Relaxed surfaces of LaNi2SbAs (P4/nmm)

Miller indices refer to the conventional cell with roughly a = 4.4 Å, c = 9.7 Å. A slab's termination, or an adsorbate's site, needn't be the most stable one. Unless it was free, the lattice is the bulk crystal's, which may come from another functional.

A (112) slab with H added as an adsorbate (8 As, 1 H, 8 La, 16 Ni and 8 Sb atoms), relaxed in RPBE with the first 20 atoms held:
41
Lattice="6.2925 0 0 0 11.6824 0 0 0 25.1623" pbc="T T F"
Sb 0 10.29 6.64
As 1.688 2.351 7.096
As 4.604 2.351 7.096
Ni 0 3.896 7.124
La 3.146 5.215 7.498
La 3.146 11.305 7.492
Ni 1.27 8.385 7.738
Ni 5.023 8.385 7.738
Sb 0 6.219 7.994
Ni 0 0.846 8.079
Ni 3.146 2.442 9.087
Sb 3.146 8.569 9.379
As 1.583 0.783 9.949
As 4.71 0.783 9.949
La 0 3.549 9.976
Ni 1.641 6.574 9.982
Ni 4.652 6.574 9.982
La 0 9.69 10.102
Sb 3.146 4.576 10.666
Ni 3.146 10.75 10.797
Ni 0 0.734 11.854
Sb 0 6.895 12.023
La 3.146 1.859 12.586
Ni 1.571 4.904 12.676
Ni 4.721 4.904 12.676
La 3.146 7.9 12.747
As 1.57 10.723 12.713
As 4.722 10.723 12.713
Sb 0 2.936 13.167
Ni 0 9.071 13.583
Ni 3.146 10.74 14.583
Sb 3.146 5.055 14.769
La 0 0.21 15.202
La 0 6.268 15.24
Ni 1.349 3.202 15.285
Ni 4.943 3.202 15.285
Ni 3.146 7.465 15.546
As 1.528 9.132 15.518
As 4.765 9.132 15.518
Sb 3.146 1.432 15.874
H 0 3.848 16.063

A (112) slab with H added as an adsorbate (8 As, 1 H, 8 La, 16 Ni and 8 Sb atoms), relaxed in RPBE with the first 20 atoms held:
41
Lattice="6.2925 0 0 0 11.6824 0 0 0 25.1623" pbc="T T F"
Sb 0 10.29 6.64
As 1.688 2.351 7.096
As 4.604 2.351 7.096
Ni 0 3.896 7.124
La 3.146 5.215 7.498
La 3.146 11.305 7.492
Ni 1.27 8.385 7.738
Ni 5.023 8.385 7.738
Sb 0 6.219 7.994
Ni 0 0.846 8.079
Ni 3.146 2.442 9.087
Sb 3.146 8.569 9.379
As 1.583 0.783 9.949
As 4.71 0.783 9.949
La 0 3.549 9.976
Ni 1.641 6.574 9.982
Ni 4.652 6.574 9.982
La 0 9.69 10.102
Sb 3.146 4.576 10.666
Ni 3.146 10.75 10.797
Ni 0.006 0.753 11.862
Sb 6.267 6.939 12.005
La 3.153 1.83 12.568
Ni 1.49 4.96 12.61
Ni 4.799 4.894 12.671
La 3.125 7.952 12.685
As 1.552 10.729 12.712
As 4.714 10.729 12.723
Sb 0.055 2.932 13.293
Ni 6.28 9.076 13.576
Sb 3.111 5.25 14.63
Ni 3.106 10.658 14.591
Ni 4.363 3.095 14.821
La 6.253 0.202 15.187
La 0.003 6.204 15.21
Ni 1.686 3.26 15.277
Ni 3.149 7.587 15.501
As 1.435 9.118 15.562
As 4.817 9.15 15.559
Sb 3.098 1.239 15.969
H 0.617 4.032 16.135

A (112) slab with H added as an adsorbate (8 As, 1 H, 8 La, 16 Ni and 8 Sb atoms), relaxed in RPBE with the first 20 atoms held:
41
Lattice="6.2925 0 0 0 11.6824 0 0 0 25.1623" pbc="T T F"
Sb 0 10.29 6.64
As 1.688 2.351 7.096
As 4.604 2.351 7.096
Ni 0 3.896 7.124
La 3.146 5.215 7.498
La 3.146 11.305 7.492
Ni 1.27 8.385 7.738
Ni 5.023 8.385 7.738
Sb 0 6.219 7.994
Ni 0 0.846 8.079
Ni 3.146 2.442 9.087
Sb 3.146 8.569 9.379
As 1.583 0.783 9.949
As 4.71 0.783 9.949
La 0 3.549 9.976
Ni 1.641 6.574 9.982
Ni 4.652 6.574 9.982
La 0 9.69 10.102
Sb 3.146 4.576 10.666
Ni 3.146 10.75 10.797
Ni 0 0.753 11.849
Sb 0 6.934 12.007
La 3.146 1.823 12.56
Ni 1.465 4.922 12.654
Ni 4.827 4.922 12.654
La 3.146 7.976 12.678
As 1.562 10.725 12.704
As 4.731 10.725 12.704
Sb 0 2.907 13.287
Ni 0 9.053 13.562
Ni 3.146 10.722 14.549
Sb 3.146 5.253 14.585
Ni 1.868 3.113 14.919
Ni 4.424 3.113 14.919
La 0 0.149 15.171
La 0 6.382 15.248
As 1.594 9.097 15.454
As 4.698 9.097 15.454
Ni 3.146 7.38 15.859
Sb 3.146 1.234 16.027
H 3.146 6.424 17.036

A (112) slab (8 As, 8 La, 16 Ni and 8 Sb atoms), relaxed in RPBE with the first 20 atoms held:
40
Lattice="6.2925 0 0 0 11.6824 0 0 0 25.1623" pbc="T T F"
Sb 0 10.29 6.64
As 1.688 2.351 7.096
As 4.604 2.351 7.096
Ni 0 3.896 7.124
La 3.146 5.215 7.498
La 3.146 11.305 7.492
Ni 1.27 8.385 7.738
Ni 5.023 8.385 7.738
Sb 0 6.219 7.994
Ni 0 0.846 8.079
Ni 3.146 2.442 9.087
Sb 3.146 8.569 9.379
As 1.583 0.783 9.949
As 4.71 0.783 9.949
La 0 3.549 9.976
Ni 1.641 6.574 9.982
Ni 4.652 6.574 9.982
La 0 9.69 10.102
Sb 3.146 4.576 10.666
Ni 3.146 10.75 10.797
Ni 0 0.757 11.862
Sb 0 6.93 11.994
La 3.146 1.818 12.562
Ni 1.512 4.938 12.682
Ni 4.78 4.938 12.682
La 3.146 7.957 12.678
As 1.562 10.723 12.716
As 4.73 10.723 12.716
Sb 0 2.944 13.276
Ni 0 9.065 13.58
Ni 3.146 10.66 14.586
Sb 3.146 5.299 14.674
Ni 1.875 3.13 14.921
Ni 4.418 3.13 14.921
La 0 0.219 15.163
La 0 6.294 15.158
Ni 3.146 7.636 15.523
As 1.448 9.169 15.579
As 4.845 9.169 15.579
Sb 3.146 1.225 16.021
